Relaxed point defects in MnNiSi (Pnma)

Each is one defect in a periodic cell, named by the atoms that it adds and removes. Nearby atoms may have rearranged, and its site needn't be the most stable one. Unless it was free, the lattice is the bulk crystal's, which may come from another functional.

One interstitial H atom (HMn16Ni16Si16, net moment 49.2 μB), relaxed in r2SCAN with the lattice free:
49
Lattice="5.9567 0 6.8516 5.9595 0 -6.854 -5.9581 7.0685 0.0012" pbc="T T T"
Si 4.398 2.643 -5.956
Mn 6.132 0.887 -5.681
Mn 3.161 4.409 -4.605
Si 1.399 6.201 -4.334
Ni 5.125 2.649 -3.822
Ni -0.828 6.172 -3.825
Ni 6.806 0.875 -3.004
Ni 0.857 4.409 -3.001
H 2.514 4.409 -2.947
Si 4.561 0.872 -2.53
Si -1.406 4.409 -2.525
Si 4.62 4.409 -2.507
Mn 2.82 2.629 -2.249
Mn -3.137 6.181 -2.245
Mn 2.82 6.188 -2.249
Mn -0.163 2.641 -1.157
Mn 5.801 2.63 -1.153
Mn -0.163 6.176 -1.157
Si 1.58 0.877 -0.876
Si 7.538 0.872 -0.877
Si 1.559 4.409 -0.827
Ni 3.829 0.874 -0.403
Ni 9.787 0.875 -0.404
Ni -2.13 4.409 -0.4
Ni 3.827 4.409 -0.405
Ni 2.154 2.636 0.427
Ni 8.111 2.64 0.414
Ni -3.806 6.177 0.417
Ni 2.154 6.181 0.427
Si 4.401 2.641 0.898
Si -1.562 6.174 0.898
Si 4.401 6.177 0.898
Mn 6.131 0.861 1.172
Mn 0.17 4.409 1.199
Mn 6.138 4.409 1.173
Mn 3.162 0.872 2.268
Mn 9.121 0.877 2.267
Mn 3.162 4.409 2.264
Si 7.356 2.617 2.517
Si 1.421 2.638 2.551
Si 1.421 6.179 2.551
Ni 5.128 2.646 3.026
Ni -0.834 6.168 3.032
Ni 6.804 0.874 3.849
Ni 0.872 4.409 3.848
Si 4.56 0.877 4.323
Mn 2.819 2.637 4.607
Mn -0.158 6.187 5.701
Si 1.578 4.409 5.977
